Relaxed structures from a DFT study of gaseous GaCpCl2; name: dichloro(cyclopentadienyl)gallium

They can include metastable forms and fragments. An ion may have rearranged or come apart. Learned potentials proposed many of the starting structures.

The neutral form of GaCpCl2 (5 C, 2 Cl, 1 Ga and 5 H atoms, singlet), relaxed in ωB97X-D3(BJ):
13
pbc="F F F"
Ga -1.088 -0.881 0.806
C 1.561 0.403 -0.092
C 0.586 1.272 0.424
C -0.671 0.945 -0.15
C -0.432 -0.19 -1.069
C 0.954 -0.484 -0.997
H 2.606 0.371 0.218
H 0.747 2.043 1.179
H -1.58 1.549 -0.129
H -1.14 -0.542 -1.821
H 1.449 -1.3 -1.526
Cl -3.164 -1.396 0.904
Cl 0.173 -1.79 2.252

The cation of GaCpCl2 (5 C, 2 Cl, 1 Ga and 5 H atoms, charge +1, doublet), relaxed in ωB97X-D3(BJ):
13
pbc="F F F"
Ga -1.023 -0.962 1.473
C 0.718 -0.173 -1.51
C 1.167 -0.519 -0.204
C 0.459 0.298 0.779
C -0.267 1.267 -0.037
C -0.149 0.907 -1.409
H 1.016 -0.68 -2.431
H 1.922 -1.275 0.03
H 0.952 0.605 1.711
H -0.814 2.133 0.348
H -0.659 1.407 -2.235
Cl -2.246 -1.727 -0.041
Cl -1.076 -1.281 3.527

The anion of GaCpCl2 (5 C, 2 Cl, 1 Ga and 5 H atoms, charge -1, doublet), relaxed in ωB97X-D3(BJ):
13
pbc="F F F"
Ga -0.908 -1.194 1.274
C 1.69 0.428 -0.438
C 0.803 0.874 0.52
C -0.545 0.517 0.095
C -0.403 -0.079 -1.228
C 0.943 -0.162 -1.521
H 2.781 0.475 -0.373
H 1.048 1.353 1.47
H -1.433 1.083 0.399
H -1.233 -0.452 -1.832
H 1.377 -0.633 -2.408
Cl -2.999 -1.846 0.662
Cl -1.121 -0.363 3.381

The neutral form of GaCpCl (5 C, 1 Cl, 1 Ga and 5 H atoms, doublet), relaxed in ωB97X-D3(BJ):
12
pbc="F F F"
Ga 0.508 -0.202 1.454
C -0.955 -1.016 -0.371
C 0.421 -0.914 -0.726
C 0.792 0.457 -0.645
C -0.336 1.182 -0.171
C -1.418 0.265 -0.032
H -1.524 -1.933 -0.322
H 1.06 -1.722 -1.052
H 1.768 0.867 -0.859
H -0.375 2.248 0.001
H -2.408 0.511 0.324
Cl 2.465 0.257 2.398

The cation of GaCpCl (5 C, 1 Cl, 1 Ga and 5 H atoms, charge +1, singlet), relaxed in ωB97X-D3(BJ):
12
pbc="F F F"
Ga 0.603 -0.083 1.143
C -0.762 -1.04 -0.201
C 0.499 -0.851 -0.855
C 0.77 0.555 -0.895
C -0.323 1.235 -0.267
C -1.27 0.249 0.162
H -1.244 -1.989 -0.013
H 1.135 -1.632 -1.246
H 1.646 1.021 -1.322
H -0.416 2.304 -0.136
H -2.203 0.443 0.673
Cl 1.565 -0.213 2.957

The anion of GaCpCl (5 C, 1 Cl, 1 Ga and 5 H atoms, charge -1, singlet), relaxed in ωB97X-D3(BJ):
12
pbc="F F F"
Ga 0.611 -0.15 1.887
C -0.916 -0.997 -0.374
C 0.474 -0.784 -0.536
C 0.703 0.619 -0.493
C -0.549 1.253 -0.307
C -1.541 0.256 -0.239
H -1.407 -1.962 -0.342
H 1.233 -1.541 -0.682
H 1.664 1.103 -0.602
H -0.709 2.32 -0.214
H -2.595 0.422 -0.054
Cl 3.031 -0.538 1.955
